Relaxed structures from a DFT study of As on Al's site at the I1 stacking fault on (0001) in AlN (P63mc)

They can include metastable forms and reference structures, such as a clean host or a free molecule. Learned potentials proposed many of the starting structures, and made any amorphous part.

A guest at one site (Al131AsN132), relaxed in r2SCAN:
264
Lattice="9.3213 -5.3817 0 0 10.7633 0 -1.5536 0.8969 27.4203" pbc="T T T"
Al 7.781 -2.699 0.004
Al 4.646 2.682 0.004
Al 1.552 8.088 0.004
Al 3.132 -0.015 0.13
Al 1.552 2.72 0.13
Al 9.295 5.366 0.13
N 1.552 0.896 0.176
N 7.771 -2.694 1.899
N 6.23 -0.002 1.888
N 4.656 2.688 1.899
N 7.757 2.677 1.888
N -0.008 5.396 1.888
N 3.113 5.396 1.888
N 6.196 5.38 1.888
N 1.552 8.077 1.899
N 4.669 8.058 1.888
N 3.212 -0.061 2.008
N 1.552 2.812 2.008
N -0.107 10.702 2.008
Al 1.552 0.896 2.277
Al 6.212 -1.794 2.49
Al 4.693 0.896 2.534
Al 7.767 0.896 2.494
Al -0.018 3.616 2.534
Al 3.122 3.616 2.534
Al 6.214 3.588 2.49
Al 1.552 6.277 2.49
Al 4.66 6.278 2.494
Al 7.733 6.278 2.534
Al -0.018 8.94 2.534
Al 3.123 8.94 2.534
N 1.552 0.896 4.322
N 6.207 -1.791 4.388
N 4.681 0.908 4.418
N 7.767 0.896 4.392
N -0.022 3.6 4.418
N 3.127 3.6 4.418
N 6.219 3.591 4.388
N 1.552 6.271 4.388
N 4.66 6.278 4.392
N 7.746 6.29 4.418
N -0.001 8.945 4.418
N 3.106 8.945 4.418
Al 0.014 0.008 4.937
Al 3.091 0.008 4.937
Al 1.552 2.673 4.937
Al 7.757 -2.686 4.998
Al 6.218 -0.002 4.994
Al 4.669 2.696 4.998
Al 7.763 2.687 4.994
Al -0.002 5.386 4.994
Al 3.107 5.386 4.994
Al 6.208 5.38 4.994
Al 1.552 8.061 4.998
Al 4.663 8.069 4.994
N 4.665 -2.693 6.888
N 7.763 -2.689 6.89
N 0 0 6.857
N 3.105 0 6.857
N 6.217 -0.004 6.888
N 1.552 2.689 6.857
N 4.663 2.693 6.89
N 7.762 2.688 6.888
N 0 5.387 6.888
N 3.105 5.387 6.888
N 6.209 5.378 6.888
N 1.552 8.068 6.89
Al 1.552 0.897 7.444
Al 3.106 -1.789 7.456
Al 6.214 -1.795 7.476
Al 4.655 0.893 7.456
Al 7.767 0.896 7.475
Al 0.004 3.585 7.456
Al 3.101 3.585 7.456
Al 6.212 3.587 7.476
Al 1.552 6.279 7.476
Al 4.66 6.278 7.475
Al 7.771 6.275 7.456
Al -0.002 8.975 7.456
N 3.107 -1.792 9.358
N 6.213 -1.794 9.37
N 1.552 0.897 9.351
N 4.658 0.895 9.358
N 7.767 0.896 9.369
N 0.001 3.587 9.358
N 3.104 3.587 9.358
N 6.213 3.588 9.37
N 1.552 6.278 9.37
N 4.66 6.278 9.369
N 7.768 6.277 9.358
N -0.002 8.971 9.358
Al 4.658 -2.69 9.948
Al 7.769 -2.693 9.944
Al 0.001 0.001 9.942
Al 3.104 0.001 9.941
Al 6.211 0.001 9.948
Al 1.552 2.688 9.942
Al 4.657 2.689 9.943
Al 7.769 2.692 9.948
Al -0.001 5.379 9.948
Al 3.106 5.379 9.948
Al 6.215 5.382 9.948
Al 1.552 8.075 9.943
N 7.768 -2.692 11.844
N 0 0 11.843
N 3.105 0 11.842
N 6.212 0 11.846
N 1.552 2.689 11.843
N 4.659 2.69 11.843
N 7.768 2.691 11.846
N -0.001 5.38 11.847
N 3.106 5.38 11.846
N 6.214 5.382 11.847
N 1.552 8.073 11.843
N 4.658 8.073 11.846
Al 7.768 -4.485 12.429
Al 3.105 -1.793 12.428
Al 6.213 -1.794 12.427
Al 1.552 0.897 12.429
Al 4.658 0.897 12.428
Al 7.767 0.896 12.428
Al -0.001 3.586 12.429
Al 3.106 3.586 12.428
Al 6.213 3.587 12.427
Al 1.553 6.278 12.427
Al 4.66 6.278 12.428
Al 0 8.97 12.428
N 7.767 -4.485 14.343
N 3.106 -1.794 14.34
N 6.213 -1.794 14.341
N 1.552 0.897 14.343
N 4.659 0.897 14.34
N 7.766 0.896 14.341
N -0.001 3.587 14.343
N 3.106 3.587 14.341
N 6.213 3.587 14.34
N 1.553 6.279 14.34
N 4.659 6.278 14.341
N -0.001 8.969 14.341
Al 4.659 -0.897 14.936
Al 7.766 -0.897 14.937
Al -0.001 1.793 14.939
Al 3.107 1.793 14.937
Al 6.213 1.793 14.936
Al 1.553 4.486 14.937
Al 4.66 4.485 14.936
Al 7.766 4.483 14.937
Al -0.001 7.174 14.936
Al 3.106 7.175 14.936
Al 6.212 7.175 14.937
Al 1.553 9.865 14.937
N 4.658 -0.897 16.834
N 7.766 -0.896 16.836
N -0.001 1.793 16.841
N 3.108 1.793 16.836
N 6.213 1.793 16.834
N 1.554 4.486 16.836
N 4.661 4.485 16.834
N 7.766 4.482 16.836
N -0.001 7.174 16.834
N 3.106 7.175 16.834
N 6.211 7.175 16.836
N 1.553 9.864 16.836
Al 6.211 -1.793 17.416
Al 1.556 0.894 17.416
Al 4.662 0.895 17.42
Al 7.766 0.899 17.42
Al -0.001 3.592 17.415
Al 3.108 3.589 17.416
Al 6.211 3.586 17.42
Al 1.553 6.281 17.42
Al 4.657 6.277 17.42
Al 7.763 6.276 17.415
Al -0.001 8.966 17.416
Al 3.108 8.967 17.42
N 6.209 -1.792 19.314
N 1.559 0.893 19.316
N 4.664 0.895 19.32
N 7.766 0.901 19.319
N -0.001 3.595 19.316
N 3.11 3.59 19.314
N 6.209 3.584 19.32
N 1.553 6.283 19.32
N 4.655 6.276 19.319
N 7.76 6.275 19.316
N -0.001 8.965 19.314
N 3.11 8.966 19.32
Al 4.659 -0.897 19.911
Al 7.759 -0.892 19.895
Al -0.001 1.793 19.87
Al 3.115 1.797 19.895
Al 6.213 1.793 19.914
Al 1.56 4.49 19.895
Al 4.66 4.485 19.911
Al 7.766 4.475 19.895
Al -0.001 7.174 19.911
Al 3.106 7.175 19.914
Al 6.204 7.179 19.895
Al 1.553 9.856 19.895
N 6.205 -3.582 21.792
N 4.658 -0.896 21.814
N 7.757 -0.893 21.792
N -0.001 1.793 21.762
N 3.115 1.8 21.793
N 6.213 1.793 21.817
N 1.562 4.489 21.792
N 4.661 4.485 21.814
N 7.768 4.474 21.793
N -0.001 7.173 21.814
N 3.106 7.175 21.817
N 1.551 9.855 21.793
Al 1.556 0.895 22.315
Al -0.001 3.591 22.315
Al 7.764 6.276 22.315
Al 3.105 -1.793 22.405
Al 6.212 -1.794 22.4
Al 4.658 0.897 22.405
Al 7.767 0.895 22.404
Al 3.107 3.588 22.4
Al 6.214 3.588 22.404
Al 1.552 6.277 22.404
Al 4.661 6.279 22.404
Al -0.001 8.967 22.4
N 1.557 0.894 24.208
N -0.001 3.593 24.208
N 7.762 6.275 24.208
N 3.103 -1.788 24.308
N 6.218 -1.797 24.306
N 4.653 0.896 24.308
N 7.77 0.891 24.308
N 3.101 3.584 24.306
N 6.216 3.593 24.308
N 1.549 6.272 24.308
N 4.667 6.278 24.308
N -0.001 8.975 24.306
Al 6.206 -3.582 24.916
Al 4.661 -0.898 24.915
Al 7.758 -0.894 24.916
As -0.001 1.794 24.939
Al 3.113 1.8 24.916
Al 6.213 1.793 24.909
Al 1.561 4.487 24.916
Al 4.658 4.483 24.915
Al 7.768 4.475 24.916
Al -0.001 7.177 24.915
Al 3.106 7.175 24.909
Al 1.551 9.857 24.916
N 1.553 -0.876 26.807
N 4.669 -0.903 26.81
N 7.785 -0.908 26.807
N 3.088 1.783 26.807
N 6.213 1.793 26.801
N 1.534 4.474 26.807
N 4.65 4.479 26.81
N 7.766 4.505 26.807
N -0.001 7.186 26.81
N 3.106 7.175 26.801
N 6.231 7.164 26.807
Al 3.108 -1.794 27.415
Al 4.66 0.895 27.415
Al 6.211 3.587 27.415
Al -1.554 6.279 27.415
Al 1.551 6.279 27.415
Al 4.659 6.277 27.415

A guest at one site (Al131AsN132), relaxed in r2SCAN:
264
Lattice="9.3213 -5.3817 0 0 10.7633 0 -1.5536 0.8969 27.4203" pbc="T T T"
Al 3.139 -0.056 0.032
Al 7.754 2.669 -0.002
Al 9.29 5.326 0.032
Al 4.675 8.05 -0.002
N 7.77 -2.709 1.884
N 3.12 -0.028 1.915
N 6.213 -0.018 1.889
N 1.554 2.671 1.884
N 4.659 2.673 1.884
N 7.764 2.672 1.893
N 0 5.363 1.881
N 3.108 5.363 1.881
N 6.215 5.364 1.889
N 1.554 8.054 1.893
N 4.665 8.054 1.893
N -0.013 10.735 1.915
Al 6.217 -1.811 2.482
Al 1.554 0.874 2.477
Al 4.667 0.882 2.491
Al 7.768 0.877 2.479
Al 0 3.571 2.478
Al 3.107 3.571 2.478
Al 6.211 3.571 2.482
Al 1.554 6.257 2.478
Al 4.66 6.259 2.479
Al 7.762 6.264 2.491
Al -0.003 8.942 2.494
Al 3.11 8.942 2.494
N 6.215 -1.809 4.378
N 1.554 0.881 4.375
N 4.663 0.884 4.384
N 7.768 0.881 4.377
N 0 3.573 4.375
N 3.107 3.573 4.375
N 6.213 3.573 4.378
N 1.554 6.261 4.375
N 4.66 6.262 4.377
N 7.765 6.266 4.384
N 0 8.95 4.386
N 3.107 8.95 4.386
Al 7.768 -2.704 4.972
Al 3.107 -0.015 4.969
Al 6.216 -0.015 4.972
Al 1.554 2.675 4.968
Al 4.66 2.678 4.972
Al 7.766 2.674 4.972
Al 0.001 5.366 4.969
Al 3.107 5.366 4.969
Al 6.213 5.367 4.972
Al 1.554 8.054 4.975
Al 4.663 8.056 4.972
Al 0 10.749 4.969
N 7.769 -2.701 6.867
N 3.107 -0.011 6.866
N 6.215 -0.011 6.868
N 1.554 2.68 6.864
N 4.66 2.681 6.867
N 7.766 2.679 6.868
N 0 5.37 6.866
N 3.107 5.37 6.866
N 6.214 5.37 6.868
N 1.554 8.06 6.869
N 4.662 8.061 6.868
N 0 10.752 6.866
Al 6.215 -1.805 7.46
Al 1.554 0.886 7.457
Al 4.661 0.886 7.458
Al 7.768 0.886 7.459
Al 0.001 3.577 7.459
Al 3.106 3.577 7.459
Al 6.214 3.577 7.46
Al 1.554 6.267 7.46
Al 4.66 6.267 7.459
Al 7.768 6.268 7.458
Al 0 8.959 7.458
Al 3.108 8.959 7.458
N 6.214 -1.801 9.355
N 1.554 0.89 9.353
N 4.661 0.89 9.354
N 7.768 0.89 9.355
N 0 3.581 9.354
N 3.107 3.581 9.354
N 6.214 3.581 9.355
N 1.554 6.271 9.355
N 4.66 6.272 9.355
N 7.768 6.272 9.354
N 0 8.963 9.354
N 3.107 8.963 9.354
Al 7.768 -2.697 9.946
Al 3.107 -0.006 9.946
Al 6.214 -0.007 9.946
Al 1.554 2.684 9.947
Al 4.661 2.684 9.946
Al 7.768 2.684 9.946
Al 0 5.375 9.947
Al 3.107 5.375 9.947
Al 6.215 5.375 9.946
Al 1.553 8.066 9.945
Al 4.661 8.066 9.946
Al 0 10.757 9.946
N 7.768 -2.693 11.843
N 3.107 -0.002 11.842
N 6.214 -0.003 11.842
N 1.554 2.688 11.843
N 4.661 2.689 11.842
N 7.768 2.688 11.842
N 0 5.379 11.843
N 3.107 5.379 11.842
N 6.215 5.379 11.842
N 1.553 8.07 11.842
N 4.66 8.07 11.842
N 0 10.761 11.842
Al 6.214 -1.796 12.435
Al 1.553 0.895 12.435
Al 4.66 0.895 12.434
Al 7.767 0.895 12.434
Al 0 3.585 12.435
Al 3.107 3.585 12.435
Al 6.215 3.586 12.434
Al 1.554 6.276 12.434
Al 4.661 6.277 12.434
Al 7.768 6.276 12.435
Al 0 8.968 12.434
Al 3.106 8.968 12.434
N 7.769 -4.483 14.343
N 3.106 -1.791 14.342
N 6.214 -1.793 14.344
N 1.553 0.899 14.343
N 4.66 0.899 14.341
N 7.767 0.899 14.342
N 0 3.589 14.344
N 3.108 3.589 14.344
N 6.215 3.591 14.342
N 1.554 6.281 14.342
N 4.661 6.281 14.341
N 0 8.973 14.342
Al 6.215 -3.587 14.947
Al 1.553 -0.894 14.949
Al 4.66 -0.894 14.946
Al 7.768 -0.894 14.947
Al 0 1.796 14.949
Al 3.106 1.795 14.947
Al 6.213 1.797 14.945
Al 1.554 4.487 14.947
Al 4.662 4.488 14.946
Al 7.768 4.488 14.949
Al 0 7.179 14.943
Al 3.109 7.179 14.945
N 6.216 -3.585 16.843
N 1.553 -0.889 16.846
N 4.659 -0.89 16.84
N 7.767 -0.89 16.843
N 0 1.799 16.846
N 3.105 1.797 16.843
N 6.211 1.802 16.84
N 1.555 4.491 16.843
N 4.663 4.492 16.84
N 7.769 4.492 16.846
N 0 7.184 16.836
N 3.11 7.184 16.84
Al 7.769 -4.478 17.442
Al 3.107 -1.787 17.435
Al 6.21 -1.79 17.428
Al 1.552 0.904 17.442
Al 4.66 0.903 17.435
Al 7.767 0.909 17.427
Al 0 3.594 17.434
Al 3.111 3.592 17.428
Al 6.214 3.595 17.436
Al 1.554 6.29 17.427
Al 4.661 6.284 17.435
Al 0 8.975 17.436
N 7.772 -4.473 19.344
N 3.106 -1.782 19.332
N 6.204 -1.79 19.319
N 1.55 0.908 19.344
N 4.66 0.905 19.333
N 7.766 0.917 19.317
N 0 3.602 19.331
N 3.117 3.592 19.319
N 6.215 3.599 19.332
N 1.555 6.298 19.317
N 4.661 6.287 19.333
N 0 8.977 19.333
Al 6.212 -3.577 19.925
Al 1.552 -0.892 19.926
Al 4.66 -0.888 19.926
Al 7.752 -0.878 19.896
Al 0 1.815 19.939
Al 3.109 1.805 19.925
Al 6.215 1.805 19.925
Al 1.569 4.504 19.896
Al 4.662 4.494 19.926
Al 7.769 4.49 19.926
Al 0 7.181 19.926
Al 3.107 7.186 19.925
N 6.217 -3.579 21.828
N 1.55 -0.892 21.825
N 4.658 -0.886 21.826
N 7.726 -0.864 21.765
N 3.104 1.803 21.828
N 6.208 1.81 21.819
N 1.595 4.518 21.765
N 4.664 4.496 21.826
N 7.771 4.49 21.825
N 0 7.18 21.826
N 3.114 7.192 21.819
N 0 1.834 21.858
Al 7.768 -4.48 22.397
Al 3.111 -1.785 22.419
Al 6.22 -1.779 22.407
Al 1.553 0.902 22.397
Al 4.662 0.908 22.416
Al 7.762 0.907 22.425
Al 3.101 3.603 22.407
Al 6.21 3.596 22.419
Al 0 3.698 22.361
Al 1.559 6.289 22.425
Al 4.66 6.289 22.416
Al 0 8.97 22.421
N 0 4.098 24.117
N 3.137 -1.785 24.32
N 6.232 -1.787 24.316
N 1.597 0.809 24.32
N 4.649 0.904 24.32
N 7.709 0.991 24.322
N 3.089 3.594 24.316
N 6.184 3.597 24.32
N 7.724 6.191 24.32
N 4.673 6.286 24.32
N 1.612 6.373 24.322
N 0 8.966 24.325
Al 6.208 -3.579 24.919
Al 4.674 -0.887 24.911
Al 7.761 -0.806 24.882
As 0 1.809 24.929
Al 3.113 1.803 24.919
Al 6.177 1.822 24.921
Al 7.753 4.42 24.931
Al 4.647 4.494 24.911
Al 1.561 4.576 24.882
Al 0 7.165 24.898
Al 3.144 7.204 24.921
Al 1.569 9.801 24.931
N 4.667 -0.91 26.815
N 7.773 -0.914 26.798
N 3.097 1.775 26.817
N 6.202 1.781 26.823
N 7.76 4.45 26.826
N 1.548 4.468 26.798
N 4.654 4.471 26.815
N 0 7.157 26.809
N 3.12 7.163 26.823
N 6.224 7.156 26.817
N 1.562 9.832 26.826
N 0 1.706 26.94
Al 6.223 -1.807 27.403
Al 4.659 0.881 27.412
Al 7.766 0.883 27.399
Al 0 3.581 27.409
Al 3.098 3.575 27.403
Al 1.555 6.265 27.399
Al 4.662 6.262 27.412
Al 0 8.942 27.416

A guest at one site (Al131AsN132), relaxed in r2SCAN:
264
Lattice="9.3213 -5.3817 0 0 10.7633 0 -1.5536 0.8969 27.4203" pbc="T T T"
As 0.015 0.007 0.001
Al 7.72 2.644 0.003
Al 6.152 5.362 0.003
N 7.758 -2.71 1.889
N 3.091 -0.004 1.87
N 6.211 -0.018 1.895
N 1.543 2.677 1.87
N 4.646 2.681 1.881
N 7.743 2.666 1.898
N -0.007 5.369 1.887
N 3.092 5.386 1.895
N 6.182 5.37 1.899
N 1.533 8.071 1.889
N 4.648 8.071 1.887
N -0.075 10.719 2.013
Al 6.202 -1.804 2.485
Al 1.549 0.893 2.481
Al 4.651 0.888 2.471
Al 7.757 0.873 2.49
Al -0.005 3.573 2.475
Al 3.096 3.581 2.471
Al 6.192 3.574 2.488
Al 1.54 6.271 2.485
Al 4.636 6.279 2.49
Al 7.705 6.277 2.525
Al -0.031 8.914 2.525
Al 3.093 8.97 2.475
N 6.201 -1.804 4.382
N 1.538 0.886 4.376
N 4.647 0.887 4.373
N 7.755 0.883 4.386
N -0.013 3.576 4.376
N 3.092 3.578 4.373
N 6.199 3.578 4.386
N 1.539 6.27 4.382
N 4.644 6.272 4.386
N 7.738 6.275 4.407
N -0.016 8.943 4.408
N 3.092 8.961 4.376
Al 7.753 -2.693 4.983
Al 3.094 -0.009 4.97
Al 6.198 -0.01 4.972
Al 1.54 2.682 4.97
Al 4.644 2.679 4.97
Al 7.747 2.674 4.987
Al -0.012 5.37 4.974
Al 3.091 5.371 4.972
Al 6.19 5.37 4.987
Al 1.546 8.059 4.983
Al 4.646 8.066 4.974
Al -0.019 10.751 4.969
N 7.757 -2.696 6.876
N 3.095 -0.008 6.867
N 6.201 -0.008 6.869
N 1.542 2.682 6.867
N 4.647 2.682 6.868
N 7.753 2.68 6.879
N -0.011 5.373 6.871
N 3.095 5.372 6.869
N 6.199 5.372 6.879
N 1.545 8.063 6.877
N 4.649 8.065 6.871
N -0.012 10.755 6.868
Al 6.202 -1.801 7.465
Al 1.542 0.889 7.461
Al 4.649 0.889 7.462
Al 7.756 0.886 7.465
Al -0.009 3.58 7.465
Al 3.095 3.579 7.462
Al 6.2 3.578 7.467
Al 1.543 6.269 7.465
Al 4.647 6.271 7.465
Al 7.756 6.271 7.462
Al -0.011 8.961 7.462
Al 3.097 8.963 7.465
N 6.206 -1.8 9.36
N 1.545 0.891 9.357
N 4.652 0.891 9.358
N 7.76 0.889 9.36
N -0.007 3.581 9.36
N 3.099 3.581 9.358
N 6.205 3.581 9.362
N 1.545 6.272 9.36
N 4.651 6.273 9.36
N 7.76 6.272 9.358
N -0.008 8.963 9.358
N 3.099 8.964 9.36
Al 7.76 -2.697 9.951
Al 3.099 -0.005 9.951
Al 6.206 -0.006 9.952
Al 1.546 2.684 9.952
Al 4.652 2.684 9.952
Al 7.76 2.684 9.951
Al -0.008 5.375 9.953
Al 3.099 5.375 9.952
Al 6.206 5.376 9.95
Al 1.546 8.067 9.951
Al 4.653 8.067 9.952
Al -0.008 10.757 9.95
N 7.763 -2.695 11.847
N 3.102 -0.004 11.847
N 6.209 -0.004 11.848
N 1.549 2.686 11.848
N 4.656 2.686 11.848
N 7.763 2.686 11.847
N -0.004 5.377 11.848
N 3.103 5.377 11.848
N 6.21 5.378 11.847
N 1.549 8.068 11.847
N 4.656 8.069 11.848
N -0.004 10.759 11.847
Al 6.21 -1.798 12.44
Al 1.549 0.893 12.44
Al 4.656 0.893 12.44
Al 7.764 0.893 12.44
Al -0.004 3.584 12.44
Al 3.103 3.584 12.44
Al 6.21 3.584 12.439
Al 1.55 6.275 12.439
Al 4.657 6.275 12.439
Al 7.764 6.275 12.439
Al -0.004 8.966 12.439
Al 3.103 8.966 12.439
N 6.214 -1.796 14.348
N 1.553 0.895 14.348
N 4.66 0.895 14.348
N 7.767 0.895 14.348
N -0.001 3.586 14.348
N 3.107 3.586 14.349
N 6.214 3.586 14.347
N 1.553 6.277 14.348
N 4.661 6.277 14.347
N 7.767 6.277 14.348
N -0.001 8.968 14.347
N 3.106 8.968 14.348
Al 4.661 -0.899 14.951
Al 7.767 -0.899 14.952
Al 0 1.792 14.953
Al 3.107 1.792 14.952
Al 6.214 1.793 14.952
Al 1.553 4.483 14.952
Al 4.662 4.484 14.952
Al 7.768 4.483 14.952
Al 0 7.174 14.951
Al 3.108 7.174 14.952
Al 6.214 7.174 14.952
Al 1.553 9.865 14.952
N 6.218 -3.588 16.848
N 1.556 -0.897 16.848
N 4.664 -0.897 16.846
N 7.77 -0.897 16.848
N 0.003 1.794 16.848
N 3.111 1.794 16.847
N 6.218 1.796 16.847
N 1.556 4.486 16.847
N 4.665 4.486 16.847
N 7.77 4.486 16.847
N 0.003 7.177 16.846
N 3.112 7.175 16.847
Al 7.771 -4.485 17.441
Al 3.112 -1.794 17.437
Al 6.217 -1.795 17.439
Al 1.557 0.897 17.439
Al 4.666 0.897 17.437
Al 7.771 0.899 17.437
Al 0.003 3.588 17.439
Al 3.112 3.589 17.435
Al 6.218 3.589 17.441
Al 1.557 6.281 17.437
Al 4.665 6.279 17.441
Al 0.002 8.97 17.439
N 7.774 -4.483 19.338
N 3.116 -1.793 19.332
N 6.219 -1.795 19.335
N 1.561 0.899 19.335
N 4.671 0.898 19.332
N 7.774 0.902 19.332
N 0.007 3.591 19.335
N 3.116 3.592 19.328
N 6.222 3.591 19.339
N 1.561 6.285 19.332
N 4.669 6.281 19.339
N 0.003 8.972 19.335
Al 6.223 -3.586 19.934
Al 1.561 -0.899 19.92
Al 4.667 -0.895 19.928
Al 7.771 -0.892 19.92
Al 0.007 1.797 19.926
Al 3.119 1.799 19.919
Al 6.222 1.797 19.928
Al 1.565 4.49 19.919
Al 4.667 4.487 19.929
Al 7.775 4.489 19.934
Al 0.006 7.178 19.928
Al 3.115 7.179 19.928
N 6.228 -3.586 21.837
N 4.669 -0.894 21.825
N 7.768 -0.887 21.811
N 0.014 1.8 21.823
N 3.126 1.802 21.809
N 6.225 1.8 21.825
N 1.571 4.495 21.809
N 4.669 4.488 21.826
N 7.777 4.493 21.837
N 0.008 7.179 21.825
N 3.119 7.18 21.825
N 1.564 9.859 21.811
Al 7.788 -4.475 22.432
Al 3.117 -1.791 22.418
Al 6.224 -1.787 22.417
Al 1.579 0.893 22.388
Al 4.671 0.902 22.417
Al 7.776 0.902 22.418
Al 0.011 3.61 22.388
Al 3.113 3.59 22.418
Al 6.22 3.591 22.418
Al 1.565 6.283 22.417
Al 4.668 6.279 22.418
Al 0.012 8.972 22.417
N 3.12 -1.791 24.318
N 6.225 -1.793 24.321
N 1.605 0.877 24.258
N 4.68 0.899 24.312
N 7.778 0.904 24.318
N 0.01 3.64 24.258
N 3.113 3.589 24.319
N 6.218 3.592 24.318
N 1.566 6.292 24.312
N 4.668 6.277 24.318
N 0.008 8.976 24.321
N 7.804 -4.465 24.351
Al 6.22 -3.586 24.89
Al 1.565 -0.885 24.9
Al 4.671 -0.891 24.908
Al 7.786 -0.895 24.899
Al 0.097 1.848 24.853
Al 3.12 1.793 24.917
Al 6.225 1.794 24.911
Al 1.561 4.494 24.917
Al 4.663 4.484 24.913
Al 7.773 4.487 24.89
Al 0.011 7.179 24.908
Al 3.114 7.183 24.911
N 0.443 2.048 26.609
N 1.552 -0.879 26.809
N 4.674 -0.904 26.812
N 7.784 -0.91 26.809
N 3.219 1.79 26.815
N 6.239 1.772 26.813
N 7.715 4.403 26.812
N 4.659 4.482 26.817
N 1.607 4.582 26.815
N 0.002 7.189 26.812
N 3.101 7.206 26.813
N 6.118 7.169 26.812
Al 3.11 -1.778 27.403
Al 6.22 -1.785 27.412
Al 1.638 0.936 27.374
Al 4.705 0.879 27.414
Al 0.077 3.639 27.374
Al 3.1 3.582 27.39
Al -1.537 6.271 27.403
Al 1.561 6.324 27.414
Al 0.012 8.968 27.412
